Relaxed structures: C2/c Ta2O5(100) on Pbcm TlF(100)

1 cell of Ta2O5(100) on 1 of TlF(100), with [010] along [001]; the film is strained by +4.3% and −2.8% in the plane and −0.6% along its normal. The learned potential PET-MAD placed the film on the substrate, for up to three pairs of terminations. DFT then relaxed up to 6 Å on each side of the interface, with the rest of the substrate held and the rest of the film rigid, and the same atoms of each slab alone.

The interface (12 F, 30 O, 12 Ta and 12 Tl atoms), relaxed in r2SCAN+rVV10:
66
Lattice="5.0438 0 0 0 5.3555 0 0 0 50.4" pbc="T T F"
Tl 3.783 0.067 7.609
Tl 1.263 2.627 7.615
F 3.786 3.015 8.372
F 1.266 5.038 8.372
F 3.782 0.336 10.033
F 1.258 2.349 10.037
Tl 3.78 2.744 10.79
Tl 1.259 5.292 10.791
Tl 3.783 0.07 13.708
Tl 1.261 2.608 13.708
F 3.783 3.015 14.459
F 1.261 5.018 14.459
F 3.783 0.337 16.129
F 1.261 2.341 16.129
Tl 3.783 2.748 16.88
Tl 1.261 5.286 16.88
Tl 1.24 2.778 19.678
Tl 3.779 0.2 19.857
F 3.625 3.106 20.337
F 1.238 5.003 20.576
F 3.748 0.53 22.221
Tl 4.256 3 22.948
Tl 1.578 0.171 23.263
F 1.746 2.781 23.91
O 3.681 1.733 25.342
O 3.239 4.445 25.298
Ta 2.175 2.874 25.947
O 1.092 1.312 26.142
O 0.677 4.058 26.081
Ta 4.523 0.217 26.176
O 2.739 3.034 27.802
O 3.9 0.321 27.929
O 0.556 2.214 29.229
O 1.142 4.887 29.223
Ta 2.143 3.374 29.558
Ta 4.642 0.706 29.652
O 2.999 1.609 30.384
O 3.751 4.274 30.386
O 0.488 0.589 31.523
O 1.226 3.265 31.523
Ta 2.097 1.479 32.309
Ta 4.662 4.157 32.308
O 3.113 0.005 32.695
O 3.647 2.682 32.692
O 1.388 1.873 34.042
O 0.328 4.548 34.041
O 3.645 1.063 35.39
O 3.115 3.74 35.391
Ta 2.096 2.267 35.772
Ta 4.662 4.944 35.771
O 1.226 0.481 36.56
O 0.489 3.159 36.561
O 3.01 2.129 37.686
O 3.748 4.805 37.685
Ta 2.127 0.347 38.466
Ta 4.634 3.024 38.466
O 0.551 1.51 38.849
O 1.163 4.189 38.847
O 2.756 0.731 40.215
O 4.001 3.41 40.214
Ta 2.221 0.803 42.029
Ta 4.529 3.482 42.029
O 1.002 2.303 42.133
O 0.7 4.982 42.139
O 3.525 2.01 42.773
O 3.22 4.686 42.773

The strained slab of C2/c Ta2O5(100) alone (30 O and 12 Ta atoms), relaxed in r2SCAN+rVV10:
42
Lattice="5.0438 0 0 0 5.3555 0 0 0 30.72" pbc="T T F"
O 3.534 1.733 6.625
O 3.218 4.411 6.625
O 1.003 1.44 7.297
O 0.705 4.118 7.297
Ta 4.526 0.25 7.367
Ta 2.227 2.928 7.367
O 3.993 0.335 9.181
O 2.762 3.013 9.18
O 0.554 2.213 10.562
O 1.159 4.89 10.562
Ta 4.631 0.694 10.932
Ta 2.127 3.372 10.932
O 3.003 1.596 11.709
O 3.755 4.274 11.709
O 0.488 0.581 12.847
O 1.226 3.257 12.847
Ta 2.097 1.471 13.633
Ta 4.662 4.15 13.632
O 3.647 2.674 14.016
O 3.113 5.353 14.018
O 1.388 1.865 15.366
O 0.328 4.541 15.365
O 3.645 1.055 16.713
O 3.115 3.732 16.715
Ta 2.096 2.26 17.096
Ta 4.662 4.937 17.095
O 1.226 0.473 17.884
O 0.489 3.151 17.885
O 3.01 2.122 19.01
O 3.748 4.798 19.009
Ta 2.127 0.339 19.79
Ta 4.634 3.016 19.79
O 0.551 1.503 20.173
O 1.163 4.182 20.171
O 2.756 0.723 21.539
O 4.001 3.402 21.537
Ta 2.221 0.795 23.353
Ta 4.529 3.474 23.354
O 1.002 2.296 23.457
O 0.7 4.975 23.463
O 3.526 2.002 24.097
O 3.22 4.679 24.097
